Relaxed crystal structures

SrPdAu4 (P-6m2), relaxed in r2SCAN:
{"group": "P-6m2", "cell": {"a": 5.61, "c": 4.555}, "sites": [["Sr", "1a", 0, 0, 0], ["Pd", "1c", "1/3", "2/3", 0], ["Au", "1e", "2/3", "1/3", 0], ["Au", "3k", 0.4987, 0.5013, 0.5]]}

TbPdCu4 (F-43m), relaxed in r2SCAN:
{"group": "F-43m", "cell": {"a": 7.004}, "sites": [["Tb", "4a", 0, 0, 0], ["Pd", "4c", 0.25, 0.25, 0.25], ["Cu", "16e", 0.624, 0.624, 0.624]]}

TbPdCu4 (P-6m2), relaxed in r2SCAN:
{"group": "P-6m2", "cell": {"a": 5.016, "c": 4.175}, "sites": [["Tb", "1a", 0, 0, 0], ["Pd", "1c", "1/3", "2/3", 0], ["Cu", "1e", "2/3", "1/3", 0], ["Cu", "3k", 0.5033, 0.4967, 0.5]]}

Ca4PdAu (C2/c), relaxed in r2SCAN:
{"group": "C2/c", "cell": {"a": 9.405, "b": 13.646, "c": 6.681, "beta": 124.84}, "sites": [["Ca", "8f", 0.126, 0.1785, 0.0965], ["Ca", "8f", 0.2002, 0.4416, 0.2643], ["Pd", "4e", 0, 0.0032, 0.25], ["Au", "4e", 0, 0.6354, 0.25]]}

Ca4PdAu (Pmn21), relaxed in r2SCAN:
{"group": "Pmn2_1", "cell": {"a": 4.579, "b": 7.839, "c": 9.315}, "sites": [["Ca", "2a", 0, 0.396, 0.074], ["Ca", "2a", 0, 0.897, 0.4346], ["Ca", "2a", 0, 0.2648, 0.6678], ["Ca", "2a", 0, 0.7789, 0.8349], ["Pd", "2a", 0, 0.0097, 0.1226], ["Au", "2a", 0, 0.5044, 0.384]]}

ScPdCu4 (F-43m), relaxed in r2SCAN:
{"group": "F-43m", "cell": {"a": 6.852}, "sites": [["Sc", "4a", 0, 0, 0], ["Pd", "4c", 0.25, 0.25, 0.25], ["Cu", "16e", 0.6246, 0.6246, 0.6246]]}

PdAuPb4 (I422), relaxed in r2SCAN:
{"group": "I422", "cell": {"a": 7.154, "c": 5.868}, "sites": [["Pd", "2a", 0, 0, 0], ["Au", "2b", 0, 0, 0.5], ["Pb", "8j", 0.3386, 0.8386, 0.25]]}

PdAuPb4 (P4/nbm), relaxed in r2SCAN:
{"group": "P4/nbm", "origin": 1, "cell": {"a": 7.165, "c": 5.859}, "sites": [["Pd", "2a", 0, 0, 0], ["Au", "2b", 0, 0, 0.5], ["Pb", "8m", 0.1619, 0.6619, 0.239]]}

YMg4Pd (Pmma), relaxed in r2SCAN:
{"group": "Pmma", "cell": {"a": 8.656, "b": 4.185, "c": 7.391}, "sites": [["Y", "2e", 0.25, 0, 0.404], ["Mg", "2a", 0, 0, 0], ["Mg", "2f", 0.25, 0.5, 0.0492], ["Mg", "4j", 0.0608, 0.5, 0.6951], ["Pd", "2e", 0.25, 0, 0.7937]]}

YMg4Pd (Cmcm), relaxed in r2SCAN:
{"group": "Cmcm", "cell": {"a": 3.893, "b": 17.257, "c": 8.077}, "sites": [["Y", "4c", 0, 0.1231, 0.25], ["Pd", "4c", 0, 0.7514, 0.25], ["Mg", "8f", 0, 0.3122, 0.0584], ["Mg", "4c", 0, 0.9187, 0.25], ["Mg", "4b", 0, 0.5, 0]]}
